Relaxed crystal structures

Zr2Mn4P3 (P-62m), relaxed in r2SCAN:
{"group": "P-62m", "cell": {"a": 12.711, "c": 3.582}, "sites": [["Zr", "2c", "1/3", "2/3", 0], ["Zr", "3f", 0.46, 0, 0], ["Zr", "3g", 0.8292, 0, 0.5], ["Mn", "1a", 0, 0, 0], ["Mn", "3g", 0.2851, 0, 0.5], ["Mn", "6j", 0.1699, 0.3711, 0], ["Mn", "6k", 0.1267, 0.6625, 0.5], ["P", "3f", 0.1721, 0, 0], ["P", "3f", 0.6677, 0, 0], ["P", "6k", 0.1694, 0.4943, 0.5]]}

MnCoP (P-62m), relaxed in r2SCAN:
{"group": "P-62m", "cell": {"a": 5.833, "c": 3.454}, "sites": [["Mn", "3g", 0.5894, 0, 0.5], ["Co", "3f", 0.2558, 0, 0], ["P", "2c", "1/3", "2/3", 0], ["P", "1b", 0, 0, 0.5]]}

Mn3Fe3SiP2 (P-6), relaxed in r2SCAN:
{"group": "P-6", "cell": {"a": 6.178, "c": 3.155}, "sites": [["Mn", "3k", 0.6034, 0.0041, 0.5], ["Fe", "3j", 0.2589, 0.0046, 0], ["Si", "1c", "1/3", "2/3", 0], ["P", "1e", "2/3", "1/3", 0], ["P", "1b", 0, 0, 0.5]]}

Mn3Fe3GeP2 (P-6), relaxed in r2SCAN:
{"group": "P-6", "cell": {"a": 6.239, "c": 3.169}, "sites": [["Mn", "3k", 0.6102, 0.0138, 0.5], ["Fe", "3j", 0.259, 0.0095, 0], ["Ge", "1c", "1/3", "2/3", 0], ["P", "1e", "2/3", "1/3", 0], ["P", "1b", 0, 0, 0.5]]}

Mn3Fe3BP2 (P-62m), relaxed in r2SCAN:
{"group": "P-62m", "cell": {"a": 5.995, "c": 3.148}, "sites": [["Mn", "3g", 0.616, 0, 0.5], ["Fe", "3f", 0.2467, 0, 0], ["P", "2c", "1/3", "2/3", 0], ["B", "1b", 0, 0, 0.5]]}

Mn2Fe2SiP (P-6), relaxed in r2SCAN:
{"group": "P-6", "cell": {"a": 6.237, "c": 6.243}, "sites": [["Mn", "6l", 0.6046, 0.0031, 0.2508], ["Fe", "3j", 0.2553, -0.0009, 0], ["Fe", "3k", 0.2598, 0.0046, 0.5], ["Si", "1c", "1/3", "2/3", 0], ["Si", "1e", "2/3", "1/3", 0], ["Si", "1d", "1/3", "2/3", 0.5], ["P", "1f", "2/3", "1/3", 0.5], ["P", "2g", 0, 0, 0.2508]]}

Mn2Fe2SiP (P21/m), relaxed in r2SCAN:
{"group": "P2_1/m", "cell": {"a": 5.936, "b": 3.468, "c": 6.969, "beta": 88.21}, "sites": [["Mn", "2e", 0.0386, 0.25, 0.6731], ["Mn", "2e", 0.5321, 0.25, 0.8341], ["Fe", "2e", 0.1481, 0.25, 0.0524], ["Fe", "2e", 0.6416, 0.25, 0.4358], ["Si", "2e", 0.256, 0.25, 0.3593], ["P", "2e", 0.7751, 0.25, 0.1266]]}

Mn2Fe2SiP (Pm), relaxed in r2SCAN:
{"group": "Pm", "cell": {"a": 12.467, "b": 3.122, "c": 6.235, "beta": 120}, "sites": [["Mn", "1b", 0.302, 0.5, 0], ["Mn", "1b", 0.8027, 0.5, 0.0074], ["Mn", "1b", -0.0033, 0.5, 0.5996], ["Mn", "1b", 0.5005, 0.5, 0.6057], ["Mn", "1b", 0.1975, 0.5, 0.3959], ["Mn", "1b", 0.7011, 0.5, 0.3971], ["Fe", "1a", 0.1264, 0, -0.0014], ["Fe", "1a", 0.6313, 0, 0.007], ["Fe", "1a", -0.0032, 0, 0.2553], ["Fe", "1a", 0.5018, 0, 0.2583], ["Fe", "1a", 0.3729, 0, 0.7456], ["Fe", "1a", 0.8717, 0, 0.7417], ["Si", "1a", 0.1662, 0, 0.6667], ["Si", "1a", 0.6674, 0, 0.6687], ["Si", "1a", 0.3334, 0, 0.3335], ["P", "1a", 0.8335, 0, 0.3353], ["P", "1b", -0.0007, 0.5, 0.0006], ["P", "1b", 0.5011, 0.5, 0.0016]]}
